Relaxed surfaces of Ga4As3N (P-43m)

Miller indices refer to the conventional cell with roughly a = 5.4 Å. A slab's termination, or an adsorbate's site, needn't be the most stable one. Unless it was free, the lattice is the bulk crystal's, which may come from another functional.

A (110) slab (9 As, 12 Ga and 3 N atoms), relaxed in r2SCAN with the first 8 atoms held:
24
Lattice="5.3738 0 0 0 7.5998 0 0 0 23.6477" pbc="T T F"
N 0 0 10.77
Ga 4.177 1.692 10.77
As 0 3.8 10.77
Ga 4.177 5.908 10.77
Ga 1.196 0 12.462
As 2.687 1.9 12.67
As 2.687 5.7 12.67
Ga 1.196 3.8 12.878
As 0.356 0 6.671
Ga 4.558 2.079 7.269
Ga 4.558 5.521 7.269
N 5.338 3.8 7.354
Ga 1.333 3.8 8.749
As 2.694 1.826 8.81
As 2.694 5.774 8.81
Ga 1.104 0 9.047
N 5.35 3.8 14.523
As 0.004 0 14.573
Ga 4.141 2.143 14.681
Ga 4.141 5.457 14.681
Ga 1.385 3.8 15.879
Ga 1.91 0 16.026
As 2.809 2.073 16.767
As 2.809 5.527 16.767

A (331) slab (27 As, 36 Ga and 9 N atoms), relaxed in r2SCAN with the first 24 atoms held:
72
Lattice="7.5998 0 0 3.7999 16.5633 0 0 0 24.3471" pbc="T T F"
Ga 7.6 16.468 10.669
Ga 2.108 8.425 10.938
Ga 5.492 8.425 10.938
Ga 3.8 16.372 11.073
As 1.9 1.308 11.213
As 5.7 1.308 11.213
N 3.8 9.589 11.213
As 7.6 9.589 11.213
Ga 3.8 5.135 11.901
Ga 5.492 13.655 12.171
Ga 9.708 13.655 12.171
Ga 7.6 5.04 12.306
As 1.9 6.538 12.446
As 5.7 6.538 12.446
N 3.8 14.82 12.446
As 7.6 14.82 12.446
Ga 3.8 10.366 13.134
Ga 1.692 2.323 13.404
Ga 5.908 2.323 13.404
Ga 7.6 10.27 13.539
As 3.8 3.487 13.679
N 7.6 3.487 13.679
As 5.7 11.769 13.679
As 9.5 11.769 13.679
As 2.078 2.442 7.168
As 5.522 2.442 7.168
As 3.8 10.902 7.284
Ga 5.885 9.657 7.521
Ga 9.314 9.657 7.521
Ga 7.6 1.417 7.632
Ga 3.8 0.873 7.734
N 7.6 10.336 7.837
As 2.019 7.424 8.536
As 5.581 7.424 8.536
Ga 5.943 14.644 8.601
Ga 9.256 14.644 8.601
As 3.8 15.783 8.569
N 7.6 15.73 8.724
Ga 3.8 5.844 8.884
Ga 7.6 6.346 8.982
Ga 7.6 11.303 9.548
Ga 2.154 3.124 9.571
Ga 5.445 3.124 9.571
Ga 3.8 11.035 9.805
As 5.654 12.649 9.903
As 9.546 12.649 9.903
As 7.6 4.249 9.991
N 3.8 4.277 9.963
Ga 3.8 15.459 14.42
Ga 5.938 7.504 14.774
Ga 9.262 7.504 14.774
N 7.6 8.714 14.816
As 1.849 0.391 14.938
As 5.751 0.391 14.938
As 3.8 8.718 14.87
Ga 7.6 15.487 14.858
Ga 7.6 4.27 15.569
N 7.6 13.851 15.809
Ga 3.8 4.467 16.03
Ga 5.954 12.877 16.013
Ga 9.246 12.877 16.013
As 3.8 14.091 16.357
As 1.726 5.779 16.453
As 5.874 5.779 16.453
Ga 7.6 9.799 16.468
Ga 3.8 10.281 16.703
Ga 2.084 1.94 16.825
Ga 5.515 1.94 16.825
N 3.8 2.718 16.906
As 5.87 10.973 17.625
As 9.33 10.973 17.625
As 7.6 2.898 17.681
